Relaxed structures from a DFT study of vanadium (V, which isn't a vacancy) on Zr's site in ZrO2 (P21/c)

They can include metastable forms, forms that only their symmetry keeps from distorting, and reference structures, such as a clean host or a free molecule. Many lattices were held, and may come from another functional. Learned potentials proposed many of the starting structures, and made any amorphous part.

A supercell with the defect (96 O, 1 V and 47 Zr atoms, charge +1), relaxed in r2SCAN:
144
Lattice="-4.2917 -10.4497 -5.2508 4.2917 -10.4497 5.2508 -11.1685 5.2249 5.2802" pbc="T T T"
Zr -3.381 -10.313 -3.746
O -4.943 -9.115 -2.814
O -4.488 -6.552 -2.495
O -4.499 -11.787 -2.426
O -2.584 -4.261 -1.861
O -2.609 -14.791 -1.819
O -2.62 -9.569 -1.837
O -7.754 -9.531 -1.847
Zr -6.064 -10.669 -1.5
Zr -6.061 -5.45 -1.499
Zr -3.805 -13.293 -1.069
Zr -8.966 -8.058 -1.09
Zr -3.802 -8.067 -1.123
O -2.101 -17.426 -0.805
O -2.088 -12.181 -0.783
O -7.264 -12.146 -0.768
O -12.425 -6.928 -0.755
O -7.254 -6.937 -0.779
O -2.109 -6.922 -0.794
O -0.289 -19.958 -0.346
O -5.384 -14.422 -0.095
O -0.219 -14.434 -0.111
O -10.529 -9.177 -0.103
O -5.37 -9.172 -0.13
O -0.248 -9.178 -0.128
O -10.557 -3.962 -0.098
O -0.251 -3.983 -0.108
O -5.366 -3.935 -0.134
O -10.065 -6.504 0.132
O -4.914 -6.481 0.134
O -4.919 -11.729 0.162
O -3.007 -3.471 0.716
O -3.037 -13.97 0.821
O -8.183 -8.749 0.801
O -3.033 -8.737 0.791
O -13.449 -3.53 0.785
O -8.197 -3.515 0.804
Zr -1.373 -18.062 1.118
Zr -6.497 -12.844 1.127
Zr -1.329 -12.845 1.108
Zr -11.63 -7.638 1.123
Zr -6.48 -7.613 1.122
Zr -1.335 -7.61 1.102
Zr -11.688 -2.411 1.104
Zr -6.496 -2.383 1.115
Zr -1.272 -2.405 1.176
Zr -4.262 -15.455 1.544
Zr 0.901 -15.468 1.516
Zr -9.395 -10.235 1.538
Zr -4.242 -10.227 1.533
Zr 0.889 -10.218 1.465
Zr -9.408 -5.009 1.537
Zr -4.226 -4.978 1.511
Zr 0.924 -5.017 1.52
Zr -4.242 0.206 1.533
O -2.543 -16.598 1.844
O -2.504 -11.337 1.838
O -2.528 -6.108 1.827
O -7.696 -0.894 1.834
O -2.527 -0.919 1.834
O -7.692 -11.359 1.86
O -12.815 -6.138 1.874
O -7.69 -6.132 1.85
O -5.822 -14.335 2.526
O -0.662 -14.324 2.523
O -10.968 -9.119 2.536
O -5.81 -9.109 2.521
O -0.585 -9.103 2.528
O -10.991 -3.884 2.518
O -5.808 -3.88 2.494
O -0.644 -3.877 2.53
O -5.815 1.343 2.517
O -0.143 -11.775 2.748
O -5.352 -1.333 2.746
O -5.354 -17.012 2.75
O -10.493 -11.784 2.762
O -5.343 -11.788 2.775
O -10.483 -6.572 2.77
O -5.339 -6.551 2.772
O -0.205 -6.56 2.755
O -10.525 -1.331 2.761
O -8.618 -14.761 3.409
O -3.481 -14.781 3.431
O 1.819 -9.568 3.393
O -8.621 -9.542 3.444
O -3.456 -9.531 3.421
O -8.636 -4.321 3.427
O -3.445 -4.277 3.381
O -8.637 0.915 3.429
Zr -6.927 -15.908 3.746
Zr -12.062 -10.683 3.75
Zr -1.763 -10.669 3.74
Zr -12.069 -5.45 3.749
Zr -6.925 -5.443 3.743
Zr -1.775 -5.441 3.737
Zr -6.936 -0.201 3.738
Zr -6.929 -10.685 3.76
Zr -12.068 -0.216 3.759
Zr -9.871 -13.336 4.122
Zr 0.454 -13.287 4.129
Zr -4.681 -2.824 4.149
Zr -4.688 -13.284 4.168
Zr -9.82 -8.06 4.17
Zr -4.687 -8.059 4.166
Zr 0.454 -8.025 4.171
Zr -9.836 -2.822 4.151
Zr -9.864 2.425 4.208
O 2.354 -11.941 4.391
O -8.15 -12.19 4.462
O -2.96 -12.161 4.462
O -8.129 -6.914 4.51
O -2.976 -6.917 4.477
O -8.128 -1.707 4.456
O -1.098 -9.183 5.137
O -6.246 -3.955 5.116
O -6.264 -9.177 5.163
O -10.958 -11.795 5.398
O -5.809 -11.734 5.396
O -0.599 -11.725 5.362
O -10.921 -6.494 5.397
O -5.788 -6.512 5.44
O -0.606 -6.522 5.372
O -10.93 -1.284 5.398
O -5.778 -1.267 5.378
O -10.794 3.737 5.613
O -3.905 -8.753 6.043
O 1.251 -8.766 6.009
O -3.906 -3.536 6.035
O -9.072 -8.708 6.09
O -9.075 -3.505 6.051
O -9.013 1.645 6.053
Zr -7.359 -7.607 6.408
Zr -2.214 -7.624 6.373
Zr -7.349 -2.388 6.355
Zr -5.12 -10.224 6.799
Zr -5.135 -4.991 6.797
O -8.569 -11.352 7.101
O -3.439 -6.165 7.124
O -8.517 -6.031 7.13
O -8.557 -0.925 7.121
O -6.689 -3.852 7.72
O -6.673 -9.064 7.792
O -6.375 -6.451 8.159
V -7.956 -5.42 8.901
